Relaxed structures from a DFT study of acetic acid adsorbed on hydroxylated bixbyite Y2O3(111), with 3.1 bridging OH per nm²

They can include metastable forms and reference structures, such as a clean host or a free molecule. Learned potentials proposed many of the starting structures, and made any amorphous part.

A slab (C2H16O80Y48), relaxed in r2SCAN+rVV10 with the first 49 atoms held:
146
Lattice="14.9658 0 0 -7.4829 12.9608 0 0 0 32" pbc="T T F"
H -1.825 3.313 5.002
H 5.525 9.718 5.001
H -3.696 12.884 5
H 0.259 6.599 5.153
H -1.896 9.438 5.152
H 1.629 9.884 5.155
O -1.912 3.443 5.949
O 5.454 9.578 5.948
O -3.539 12.895 5.947
O 0.044 6.606 6.089
O -1.782 9.615 6.089
O 1.737 9.692 6.09
O 3.625 6.319 6.573
O -3.821 6.657 6.573
O 0.195 12.936 6.573
O 10.947 0.073 6.771
O 9.253 3.142 6.771
O 2.075 3.438 6.77
O 5.58 3.372 6.772
O 7.615 6.438 6.772
O 9.425 9.44 6.77
Y -1.958 5.545 7.085
Y 3.656 8.487 7.086
Y -1.699 11.879 7.085
Y 3.739 2.058 7.239
Y 7.326 2.067 7.162
Y 11.31 2.204 7.24
Y 9.509 5.306 7.162
Y 5.612 5.577 7.162
Y 7.397 8.688 7.24
Y 1.765 5.472 7.426
Y -0.001 8.637 7.362
Y -3.624 8.691 7.426
Y 1.857 11.748 7.427
Y 0.221 2.395 7.503
Y -5.519 11.567 7.505
Y 5.295 11.95 7.504
O 1.839 0.818 7.775
O 13.335 1.179 7.775
O 7.274 10.954 7.776
O 5.481 0.798 8.087
O 11.531 4.343 8.086
O -0.264 4.528 8.118
O 5.435 7.81 8.087
O 3.69 10.464 8.118
O -3.429 10.92 8.118
O -1.657 7.545 8.301
O 1.773 7.75 8.301
O -0.12 10.617 8.302
O 7.565 2.319 9.307
O 5.677 5.235 9.318
O 9.17 5.396 9.304
O 11.021 1.929 9.473
O 3.643 2.443 9.489
O 7.776 8.581 9.475
O -4.036 8.606 9.638
O 1.989 12.155 9.639
O 0.23 2.146 9.74
O 2.047 5.147 9.658
O -5.734 11.685 9.736
O 5.506 12.082 9.73
Y 2.101 0.952 10.115
Y 13.088 1.348 10.11
Y 7.25 10.663 10.111
Y 5.622 1.353 10.19
Y 10.989 4.192 10.187
Y 5.828 7.416 10.192
Y -0.005 4.326 10.328
Y -3.74 10.776 10.305
Y 3.734 10.807 10.321
Y 7.474 4.321 10.358
Y 9.129 1.221 10.484
Y 3.967 4.427 10.541
Y 1.869 7.295 10.534
Y 9.343 7.296 10.478
Y -2.097 7.677 10.539
Y 0.226 10.941 10.529
O -0.225 6.487 10.912
O 1.973 9.532 10.897
O -1.752 9.905 10.909
O 4.031 0.009 10.998
O 12.923 3.473 11.002
O 5.485 9.455 11.009
O 7.183 0.065 11.184
O 11.315 6.194 11.187
O 3.934 6.678 11.21
O 5.791 3.233 11.417
O 9.268 3.395 11.386
O 7.396 6.34 11.378
O 13.171 0.867 12.334
O 7.622 10.991 12.341
O 1.701 1.117 12.383
O 0.247 4.127 12.535
O -4.048 10.657 12.526
O 3.773 11.14 12.526
O 9.528 0.827 12.578
O 9.477 7.857 12.573
O 3.473 4.221 12.686
O 1.639 7.496 12.815
O -1.835 7.812 12.859
O 0.192 10.654 12.851
Y 2.176 9.671 13.139
Y -1.955 10.008 13.142
Y -1.794 3.167 13.229
Y -0.196 6.244 13.178
Y 5.62 9.864 13.217
Y -3.891 12.805 13.158
Y -0.011 0.018 13.278
Y 3.623 6.456 13.432
Y -3.737 6.589 13.424
Y 0.084 12.92 13.416
Y 9.353 3.063 13.539
Y 7.665 6.608 13.527
Y 11.314 0.15 13.572
Y 1.852 3.127 13.647
Y 5.515 3.437 13.611
Y 9.162 9.732 13.578
O 7.354 2.204 13.923
O -2.078 5.21 13.875
O 9.391 5.276 13.913
O 5.731 5.58 13.878
O 4.003 8.582 13.879
O -1.961 12.155 13.857
O 11.33 2.315 14.089
O 7.284 8.696 14.101
O 3.874 1.848 14.286
O -0.166 2.018 14.51
O 5.744 11.899 14.545
O -5.717 11.972 14.546
O 1.704 5.395 14.616
O -3.921 8.726 14.697
O 2.015 11.987 14.691
H -0.028 2.077 15.46
H 5.864 11.728 15.483
H -5.624 12.206 15.473
C 3.631 2.198 15.642
H 1.691 5.218 15.561
H -3.768 8.739 15.645
H 1.952 11.848 15.64
O 2.407 2.674 15.813
O 4.639 3.312 15.855
H 3.41 0.212 16.435
H 5.082 0.792 16.4
H 4.174 3.976 16.372
C 4.049 1.085 16.587
H 3.934 1.419 17.618

A slab (C2H16O80Y48), relaxed in r2SCAN+rVV10 with the first 49 atoms held:
146
Lattice="14.9658 0 0 -7.4829 12.9608 0 0 0 32" pbc="T T F"
H -1.825 3.313 5.002
H 5.525 9.718 5.001
H -3.696 12.884 5
H 0.259 6.599 5.153
H -1.896 9.438 5.152
H 1.629 9.884 5.155
O -1.912 3.443 5.949
O 5.454 9.578 5.948
O -3.539 12.895 5.947
O 0.044 6.606 6.089
O -1.782 9.615 6.089
O 1.737 9.692 6.09
O 3.625 6.319 6.573
O -3.821 6.657 6.573
O 0.195 12.936 6.573
O 10.947 0.073 6.771
O 9.253 3.142 6.771
O 2.075 3.438 6.77
O 5.58 3.372 6.772
O 7.615 6.438 6.772
O 9.425 9.44 6.77
Y -1.958 5.545 7.085
Y 3.656 8.487 7.086
Y -1.699 11.879 7.085
Y 3.739 2.058 7.239
Y 7.326 2.067 7.162
Y 11.31 2.204 7.24
Y 9.509 5.306 7.162
Y 5.612 5.577 7.162
Y 7.397 8.688 7.24
Y 1.765 5.472 7.426
Y -0.001 8.637 7.362
Y -3.624 8.691 7.426
Y 1.857 11.748 7.427
Y 0.221 2.395 7.503
Y -5.519 11.567 7.505
Y 5.295 11.95 7.504
O 1.839 0.818 7.775
O 13.335 1.179 7.775
O 7.274 10.954 7.776
O 5.481 0.798 8.087
O 11.531 4.343 8.086
O -0.264 4.528 8.118
O 5.435 7.81 8.087
O 3.69 10.464 8.118
O -3.429 10.92 8.118
O -1.657 7.545 8.301
O 1.773 7.75 8.301
O -0.12 10.617 8.302
O 7.565 2.323 9.305
O 5.696 5.246 9.312
O 9.172 5.401 9.307
O 11.023 1.929 9.472
O 3.64 2.449 9.478
O 7.779 8.583 9.478
O 2.055 5.162 9.646
O -4.034 8.606 9.644
O 1.994 12.151 9.644
O 0.23 2.148 9.73
O -5.739 11.681 9.733
O 5.497 12.073 9.736
Y 2.103 0.947 10.101
Y 13.09 1.343 10.107
Y 7.254 10.666 10.09
Y 5.617 1.341 10.189
Y 10.991 4.191 10.186
Y 5.836 7.414 10.194
Y 0.005 4.328 10.318
Y -3.739 10.788 10.322
Y 3.71 10.795 10.336
Y 7.482 4.319 10.361
Y 9.125 1.22 10.479
Y 3.974 4.445 10.494
Y 9.351 7.297 10.488
Y -2.089 7.683 10.543
Y 0.217 10.941 10.531
Y 1.895 7.303 10.555
O -0.206 6.492 10.925
O 1.949 9.521 10.892
O -1.756 9.906 10.917
O 4.023 0.019 11.001
O 12.928 3.472 10.996
O 5.493 9.459 11.022
O 7.186 0.068 11.181
O 11.323 6.192 11.188
O 3.963 6.705 11.235
O 5.779 3.231 11.394
O 9.27 3.401 11.389
O 7.393 6.335 11.39
O 13.182 0.86 12.335
O 1.643 1.097 12.332
O 7.608 10.979 12.349
O 0.269 4.1 12.505
O -4.055 10.654 12.529
O 9.537 0.846 12.564
O 3.423 4.271 12.602
O 9.483 7.838 12.589
O 3.772 11.082 12.577
O 1.692 7.451 12.875
O -1.823 7.803 12.865
O 0.18 10.659 12.855
Y -1.765 3.152 13.2
Y -0.187 6.221 13.168
Y 2.086 9.687 13.213
Y 5.712 9.935 13.167
Y -1.978 10.014 13.158
Y -3.866 12.895 13.209
Y -0.002 0.015 13.274
Y -3.727 6.574 13.422
Y 0.088 12.925 13.445
Y 9.359 3.055 13.541
Y 5.457 3.305 13.548
Y 3.608 6.302 13.489
Y 7.641 6.564 13.538
Y 11.285 0.148 13.588
Y 1.924 3.04 13.557
Y 9.198 9.717 13.582
O 7.349 2.203 13.914
O -2.059 5.191 13.861
O 9.393 5.269 13.918
O 5.711 5.474 13.912
O -1.954 12.149 13.866
O 3.802 1.956 14.09
O 11.356 2.32 14.08
O 4.123 8.575 14.08
O 7.275 8.679 14.076
O 5.771 11.931 14.543
O -0.056 2.015 14.552
O -5.704 11.982 14.553
O 1.699 5.112 14.665
O -3.903 8.726 14.7
O 1.966 12.194 14.705
C 3.585 8.651 15.399
O 2.439 9.324 15.429
H 1.999 11.575 15.444
H -0.288 2.045 15.483
H 5.911 11.747 15.476
H -5.578 12.183 15.484
H 1.746 5.202 15.619
H -3.734 8.739 15.646
O 3.31 7.21 15.732
H 2.383 7.246 15.99
H 4.822 10.181 16.221
H 5.555 8.556 16.29
C 4.629 9.121 16.396
H 4.236 9.013 17.406

A slab (C2H16O80Y48), relaxed in r2SCAN+rVV10 with the first 49 atoms held:
146
Lattice="14.9658 0 0 -7.4829 12.9608 0 0 0 32" pbc="T T F"
H -1.825 3.313 5.002
H 5.525 9.718 5.001
H -3.696 12.884 5
H 0.259 6.599 5.153
H -1.896 9.438 5.152
H 1.629 9.884 5.155
O -1.912 3.443 5.949
O 5.454 9.578 5.948
O -3.539 12.895 5.947
O 0.044 6.606 6.089
O -1.782 9.615 6.089
O 1.737 9.692 6.09
O 3.625 6.319 6.573
O -3.821 6.657 6.573
O 0.195 12.936 6.573
O 10.947 0.073 6.771
O 9.253 3.142 6.771
O 2.075 3.438 6.77
O 5.58 3.372 6.772
O 7.615 6.438 6.772
O 9.425 9.44 6.77
Y -1.958 5.545 7.085
Y 3.656 8.487 7.086
Y -1.699 11.879 7.085
Y 3.739 2.058 7.239
Y 7.326 2.067 7.162
Y 11.31 2.204 7.24
Y 9.509 5.306 7.162
Y 5.612 5.577 7.162
Y 7.397 8.688 7.24
Y 1.765 5.472 7.426
Y -0.001 8.637 7.362
Y -3.624 8.691 7.426
Y 1.857 11.748 7.427
Y 0.221 2.395 7.503
Y -5.519 11.567 7.505
Y 5.295 11.95 7.504
O 1.839 0.818 7.775
O 13.335 1.179 7.775
O 7.274 10.954 7.776
O 5.481 0.798 8.087
O 11.531 4.343 8.086
O -0.264 4.528 8.118
O 5.435 7.81 8.087
O 3.69 10.464 8.118
O -3.429 10.92 8.118
O -1.657 7.545 8.301
O 1.773 7.75 8.301
O -0.12 10.617 8.302
O 7.577 2.302 9.302
O 5.703 5.246 9.305
O 9.182 5.415 9.31
O 11.027 1.931 9.478
O 3.646 2.446 9.476
O 7.776 8.579 9.489
O 2.054 5.159 9.639
O 1.99 12.146 9.641
O 0.231 2.151 9.728
O -4.041 8.608 9.652
O -5.742 11.683 9.743
O 5.504 12.077 9.736
Y 2.106 0.948 10.115
Y 13.097 1.348 10.112
Y 7.254 10.661 10.122
Y 5.618 1.334 10.19
Y 10.996 4.196 10.191
Y 5.839 7.42 10.187
Y 0.012 4.321 10.321
Y 7.488 4.304 10.327
Y -3.739 10.796 10.333
Y 3.722 10.803 10.31
Y 9.134 1.21 10.486
Y 3.977 4.438 10.486
Y 1.883 7.293 10.532
Y 9.349 7.307 10.517
Y -2.095 7.689 10.536
Y 0.216 10.931 10.541
O -0.21 6.489 10.904
O 1.972 9.519 10.913
O -1.755 9.907 10.915
O 4.029 0.021 11.004
O 12.935 3.483 11.004
O 5.475 9.461 11.012
O 7.192 0.055 11.19
O 11.309 6.205 11.204
O 3.953 6.707 11.194
O 5.795 3.23 11.383
O 9.27 3.392 11.384
O 7.391 6.302 11.382
O 13.194 0.875 12.332
O 1.652 1.125 12.333
O 7.588 10.925 12.39
O 0.285 4.127 12.524
O -4.042 10.663 12.541
O 3.761 11.128 12.527
O 9.544 0.827 12.581
O 3.444 4.295 12.584
O 9.416 7.824 12.652
O -1.816 7.794 12.831
O 1.661 7.467 12.857
O 0.2 10.632 12.86
Y -0.19 6.238 13.145
Y -1.745 3.159 13.214
Y 2.162 9.653 13.154
Y -1.984 10.006 13.174
Y 5.564 9.969 13.188
Y -3.849 12.92 13.238
Y 0.019 0.002 13.296
Y 3.661 6.423 13.421
Y -3.705 6.589 13.432
Y 0.096 12.894 13.429
Y 9.372 3.015 13.532
Y 5.46 3.315 13.538
Y 7.692 6.426 13.505
Y 11.342 0.163 13.583
Y 1.958 3.08 13.573
Y 9.23 9.775 13.656
O 7.357 2.183 13.919
O -2.049 5.202 13.873
O 9.437 5.216 13.923
O 5.721 5.478 13.941
O 4.032 8.577 13.934
O -1.931 12.146 13.873
O 3.827 1.985 14.086
O 11.371 2.314 14.09
O 7.175 8.517 14.147
O -0.043 2.053 14.541
O 5.734 12.016 14.515
O -5.63 12.105 14.496
O -3.756 8.758 14.647
O 1.892 5.225 14.69
O 2.035 11.971 14.687
H 5.871 11.523 15.337
H -5.765 11.913 15.43
H -0.265 1.996 15.474
H 5.212 8.927 15.527
C 7.223 8.935 15.529
H 1.798 5.344 15.639
H -3.761 8.807 15.607
H 1.989 11.837 15.638
O 8.182 9.836 15.678
O 5.919 9.562 15.777
H 8.319 7.219 16.239
H 6.543 6.99 16.25
C 7.353 7.706 16.425
H 7.34 8.012 17.47

A slab (C2H16O80Y48), relaxed in r2SCAN+rVV10 with the first 49 atoms held:
146
Lattice="14.9658 0 0 -7.4829 12.9608 0 0 0 32" pbc="T T F"
H -1.825 3.313 5.002
H 5.525 9.718 5.001
H -3.696 12.884 5
H 0.259 6.599 5.153
H -1.896 9.438 5.152
H 1.629 9.884 5.155
O -1.912 3.443 5.949
O 5.454 9.578 5.948
O -3.539 12.895 5.947
O 0.044 6.606 6.089
O -1.782 9.615 6.089
O 1.737 9.692 6.09
O 3.625 6.319 6.573
O -3.821 6.657 6.573
O 0.195 12.936 6.573
O 10.947 0.073 6.771
O 9.253 3.142 6.771
O 2.075 3.438 6.77
O 5.58 3.372 6.772
O 7.615 6.438 6.772
O 9.425 9.44 6.77
Y -1.958 5.545 7.085
Y 3.656 8.487 7.086
Y -1.699 11.879 7.085
Y 3.739 2.058 7.239
Y 7.326 2.067 7.162
Y 11.31 2.204 7.24
Y 9.509 5.306 7.162
Y 5.612 5.577 7.162
Y 7.397 8.688 7.24
Y 1.765 5.472 7.426
Y -0.001 8.637 7.362
Y -3.624 8.691 7.426
Y 1.857 11.748 7.427
Y 0.221 2.395 7.503
Y -5.519 11.567 7.505
Y 5.295 11.95 7.504
O 1.839 0.818 7.775
O 13.335 1.179 7.775
O 7.274 10.954 7.776
O 5.481 0.798 8.087
O 11.531 4.343 8.086
O -0.264 4.528 8.118
O 5.435 7.81 8.087
O 3.69 10.464 8.118
O -3.429 10.92 8.118
O -1.657 7.545 8.301
O 1.773 7.75 8.301
O -0.12 10.617 8.302
O 7.566 2.323 9.306
O 5.696 5.246 9.312
O 9.169 5.399 9.309
O 11.022 1.927 9.473
O 3.641 2.449 9.479
O 7.78 8.581 9.475
O 2.051 5.159 9.646
O -4.036 8.605 9.646
O 1.993 12.151 9.644
O 0.228 2.145 9.731
O -5.732 11.682 9.729
O 5.499 12.076 9.734
Y 2.104 0.947 10.105
Y 13.09 1.341 10.108
Y 7.261 10.669 10.079
Y 5.616 1.346 10.189
Y 10.989 4.189 10.186
Y 5.83 7.415 10.195
Y 0.003 4.326 10.319
Y -3.734 10.787 10.324
Y 3.712 10.796 10.335
Y 7.48 4.32 10.364
Y 9.126 1.219 10.483
Y 3.971 4.447 10.497
Y 9.347 7.297 10.49
Y -2.092 7.679 10.545
Y 0.222 10.938 10.532
Y 1.888 7.303 10.553
O -0.212 6.486 10.924
O 1.956 9.524 10.916
O -1.752 9.901 10.915
O 4.026 0.02 11.005
O 12.923 3.466 11
O 5.502 9.47 10.997
O 7.185 0.07 11.182
O 11.317 6.189 11.19
O 3.952 6.698 11.231
O 5.78 3.234 11.399
O 9.27 3.394 11.391
O 7.384 6.336 11.397
O 13.18 0.851 12.345
O 1.645 1.1 12.338
O 7.635 10.996 12.335
O 0.261 4.09 12.505
O -4.04 10.653 12.534
O 9.538 0.83 12.574
O 3.426 4.273 12.604
O 9.477 7.84 12.59
O 3.779 11.091 12.566
O 0.187 10.664 12.834
O 1.682 7.454 12.853
O -1.831 7.799 12.866
Y 5.738 9.963 13.132
Y -1.769 3.151 13.204
Y -0.187 6.214 13.173
Y 2.096 9.68 13.228
Y -1.962 10.008 13.157
Y -3.859 12.898 13.212
Y 0.009 0.021 13.284
Y -3.736 6.574 13.424
Y 0.084 12.917 13.427
Y 9.354 3.057 13.544
Y 3.564 6.316 13.485
Y 7.621 6.577 13.546
Y 11.3 0.142 13.583
Y 1.923 3.052 13.571
Y 5.452 3.318 13.554
Y 9.209 9.719 13.585
O 7.349 2.198 13.919
O -2.069 5.186 13.862
O 9.373 5.27 13.92
O 5.684 5.492 13.94
O 4.166 8.574 13.905
O -1.947 12.147 13.872
O 3.805 1.96 14.093
O 11.349 2.31 14.09
O 7.278 8.701 14.081
O -0.06 2.015 14.557
O 1.66 5.116 14.626
O 5.769 11.915 14.556
O -5.696 11.985 14.557
O -3.913 8.713 14.71
O 1.993 12.055 14.678
H 4.089 8.394 14.854
H -0.28 2.064 15.491
H 1.846 5.451 15.509
O 1.667 9.035 15.456
H 1.884 11.648 15.542
H 5.893 11.696 15.483
H -5.569 12.186 15.489
H -3.741 8.725 15.655
O 2.915 7.209 15.843
C 1.985 8.012 16.131
H 0.363 7.011 17.072
C 1.157 7.707 17.36
H 0.687 8.607 17.753
H 1.761 7.218 18.122

A slab (C2H16O80Y48), relaxed in r2SCAN+rVV10 with the first 49 atoms held:
146
Lattice="14.9658 0 0 -7.4829 12.9608 0 0 0 32" pbc="T T F"
H -1.825 3.313 5.002
H 5.525 9.718 5.001
H -3.696 12.884 5
H 0.259 6.599 5.153
H -1.896 9.438 5.152
H 1.629 9.884 5.155
O -1.912 3.443 5.949
O 5.454 9.578 5.948
O -3.539 12.895 5.947
O 0.044 6.606 6.089
O -1.782 9.615 6.089
O 1.737 9.692 6.09
O 3.625 6.319 6.573
O -3.821 6.657 6.573
O 0.195 12.936 6.573
O 10.947 0.073 6.771
O 9.253 3.142 6.771
O 2.075 3.438 6.77
O 5.58 3.372 6.772
O 7.615 6.438 6.772
O 9.425 9.44 6.77
Y -1.958 5.545 7.085
Y 3.656 8.487 7.086
Y -1.699 11.879 7.085
Y 3.739 2.058 7.239
Y 7.326 2.067 7.162
Y 11.31 2.204 7.24
Y 9.509 5.306 7.162
Y 5.612 5.577 7.162
Y 7.397 8.688 7.24
Y 1.765 5.472 7.426
Y -0.001 8.637 7.362
Y -3.624 8.691 7.426
Y 1.857 11.748 7.427
Y 0.221 2.395 7.503
Y -5.519 11.567 7.505
Y 5.295 11.95 7.504
O 1.839 0.818 7.775
O 13.335 1.179 7.775
O 7.274 10.954 7.776
O 5.481 0.798 8.087
O 11.531 4.343 8.086
O -0.264 4.528 8.118
O 5.435 7.81 8.087
O 3.69 10.464 8.118
O -3.429 10.92 8.118
O -1.657 7.545 8.301
O 1.773 7.75 8.301
O -0.12 10.617 8.302
O 7.572 2.332 9.298
O 5.704 5.244 9.302
O 9.171 5.394 9.301
O 11.036 1.936 9.473
O 3.634 2.437 9.476
O 7.772 8.586 9.471
O 2.035 5.149 9.645
O -4.036 8.604 9.646
O 2.007 12.164 9.637
O 0.227 2.157 9.743
O -5.726 11.67 9.746
O 5.5 12.082 9.742
Y 2.103 0.936 10.12
Y 13.096 1.334 10.089
Y 7.249 10.663 10.115
Y 5.613 1.348 10.184
Y 10.986 4.193 10.181
Y 5.826 7.422 10.188
Y 0.012 4.346 10.343
Y 3.717 10.79 10.347
Y 7.474 4.321 10.358
Y 9.326 7.298 10.45
Y -3.72 10.772 10.36
Y 9.13 1.231 10.474
Y 3.972 4.44 10.474
Y 1.881 7.294 10.53
Y -2.105 7.679 10.542
Y 0.241 10.97 10.51
O -0.228 6.505 10.916
O 1.963 9.507 10.919
O -1.712 9.883 10.929
O 4.032 0.006 11.02
O 12.928 3.47 11.021
O 5.48 9.462 11.017
O 7.198 0.116 11.157
O 11.294 6.177 11.199
O 3.951 6.69 11.176
O 5.784 3.234 11.385
O 9.275 3.407 11.386
O 7.383 6.336 11.383
O 7.62 10.976 12.349
O 13.196 0.876 12.357
O 1.633 1.099 12.351
O 9.442 7.862 12.541
O 9.558 0.871 12.573
O 0.206 4.171 12.605
O 3.429 4.261 12.558
O -3.982 10.605 12.592
O 3.73 11.126 12.565
O 0.257 10.794 12.727
O 1.66 7.409 12.816
O -1.922 7.752 12.86
Y -1.728 3.027 13.153
Y -0.178 6.336 13.217
Y 2.081 9.614 13.205
Y 5.577 9.845 13.224
Y -1.782 10.006 13.188
Y -3.834 12.863 13.226
Y -7.465 12.931 13.294
Y 3.657 6.409 13.429
Y 11.095 6.674 13.391
Y 0.102 12.953 13.404
Y 9.365 3.067 13.532
Y 5.443 3.325 13.536
Y 7.607 6.578 13.538
Y 11.288 0.129 13.595
Y 1.969 3.085 13.586
Y 9.162 9.729 13.582
O 7.361 2.237 13.91
O 9.382 5.283 13.921
O 5.71 5.49 13.907
O 3.972 8.562 13.889
O -1.905 12.144 13.878
O 3.818 1.945 14.081
O 11.384 2.338 14.103
O -2.158 5.138 14.098
O 7.252 8.669 14.079
O -0.047 2.006 14.565
O 5.738 11.898 14.565
O -5.697 11.97 14.57
O 2.106 5.126 14.734
O 1.988 12.125 14.738
O -4.186 8.534 14.823
O 0.087 9.119 14.825
H -2.28 4.996 15.043
H -0.282 2 15.496
H 1.707 5.459 15.542
O -0.124 7.006 15.508
H 5.843 11.689 15.497
H -5.567 12.164 15.502
C 0.058 8.226 15.734
H 1.859 11.898 15.662
H -3.995 8.546 15.762
C 0.292 8.675 17.156
H 1.363 8.853 17.282
H -0.218 9.619 17.344
H -0.019 7.916 17.869

A slab (C2H16O80Y48), relaxed in r2SCAN+rVV10 with the first 49 atoms held:
146
Lattice="14.9658 0 0 -7.4829 12.9608 0 0 0 32" pbc="T T F"
H -1.825 3.313 5.002
H 5.525 9.718 5.001
H -3.696 12.884 5
H 0.259 6.599 5.153
H -1.896 9.438 5.152
H 1.629 9.884 5.155
O -1.912 3.443 5.949
O 5.454 9.578 5.948
O -3.539 12.895 5.947
O 0.044 6.606 6.089
O -1.782 9.615 6.089
O 1.737 9.692 6.09
O 3.625 6.319 6.573
O -3.821 6.657 6.573
O 0.195 12.936 6.573
O 10.947 0.073 6.771
O 9.253 3.142 6.771
O 2.075 3.438 6.77
O 5.58 3.372 6.772
O 7.615 6.438 6.772
O 9.425 9.44 6.77
Y -1.958 5.545 7.085
Y 3.656 8.487 7.086
Y -1.699 11.879 7.085
Y 3.739 2.058 7.239
Y 7.326 2.067 7.162
Y 11.31 2.204 7.24
Y 9.509 5.306 7.162
Y 5.612 5.577 7.162
Y 7.397 8.688 7.24
Y 1.765 5.472 7.426
Y -0.001 8.637 7.362
Y -3.624 8.691 7.426
Y 1.857 11.748 7.427
Y 0.221 2.395 7.503
Y -5.519 11.567 7.505
Y 5.295 11.95 7.504
O 1.839 0.818 7.775
O 13.335 1.179 7.775
O 7.274 10.954 7.776
O 5.481 0.798 8.087
O 11.531 4.343 8.086
O -0.264 4.528 8.118
O 5.435 7.81 8.087
O 3.69 10.464 8.118
O -3.429 10.92 8.118
O -1.657 7.545 8.301
O 1.773 7.75 8.301
O -0.12 10.617 8.302
O 7.569 2.315 9.301
O 5.705 5.242 9.301
O 9.157 5.388 9.298
O 11.036 1.924 9.476
O 3.64 2.433 9.471
O 7.767 8.585 9.473
O 2.046 5.159 9.645
O -4.059 8.613 9.636
O 2.003 12.144 9.646
O 0.236 2.163 9.745
O -5.735 11.679 9.742
O 5.497 12.075 9.744
Y 2.103 0.943 10.115
Y 13.1 1.349 10.12
Y 7.258 10.67 10.09
Y 5.622 1.33 10.188
Y 10.989 4.184 10.184
Y 5.837 7.413 10.182
Y -3.724 10.781 10.347
Y 3.709 10.795 10.343
Y 0.011 4.348 10.359
Y 7.483 4.309 10.358
Y 3.979 4.423 10.449
Y 9.131 1.216 10.473
Y 1.881 7.292 10.54
Y 9.331 7.287 10.474
Y -2.141 7.681 10.51
Y 0.222 10.939 10.532
O -0.223 6.531 10.929
O 1.96 9.504 10.915
O -1.735 9.904 10.918
O 4.028 0.011 11.017
O 12.942 3.485 11.02
O 5.492 9.457 11.022
O 7.193 0.073 11.175
O 11.264 6.173 11.158
O 3.965 6.688 11.199
O 5.783 3.222 11.383
O 9.27 3.389 11.384
O 7.374 6.325 11.386
O 1.646 1.107 12.349
O 13.194 0.861 12.35
O 7.604 10.986 12.358
O 3.432 4.24 12.54
O 9.557 0.838 12.556
O 0.286 4.207 12.592
O 9.428 7.839 12.572
O -4.024 10.625 12.565
O 3.76 11.049 12.609
O -1.994 7.781 12.728
O 0.238 10.693 12.818
O 1.724 7.413 12.859
Y -1.743 3.205 13.226
Y -0.294 6.409 13.186
Y 2.082 9.624 13.212
Y 5.72 9.948 13.155
Y -1.891 9.954 13.204
Y -3.835 12.865 13.225
Y 0.012 0.027 13.294
Y 3.636 6.265 13.391
Y -3.789 6.569 13.405
Y 0.102 12.922 13.431
Y 9.361 3.048 13.535
Y 5.462 3.295 13.537
Y 7.624 6.572 13.531
Y 11.303 0.161 13.588
Y 1.956 3.066 13.582
Y 9.204 9.707 13.596
O 7.352 2.198 13.905
O -2.083 5.236 13.879
O 9.345 5.253 13.909
O 5.696 5.479 13.92
O -1.921 12.115 13.895
O 3.828 1.941 14.078
O 11.369 2.332 14.079
O 4.107 8.516 14.098
O 7.243 8.686 14.102
O -0.039 2.039 14.57
O 5.764 11.913 14.565
O -5.694 11.977 14.565
O -4.023 8.612 14.738
O 1.983 12.253 14.748
O 2.186 5.06 14.822
O -0.495 8.556 14.833
H 4.296 8.48 15.042
H -0.271 2.056 15.502
O 1.459 9.398 15.504
H 1.903 11.708 15.536
H 5.886 11.715 15.497
H -5.566 12.172 15.497
H -3.745 8.623 15.657
C 0.258 9.092 15.709
H 2.067 5.231 15.758
H -0.965 10.325 16.919
C -0.359 9.423 17.046
H -1.024 8.623 17.368
H 0.402 9.62 17.797
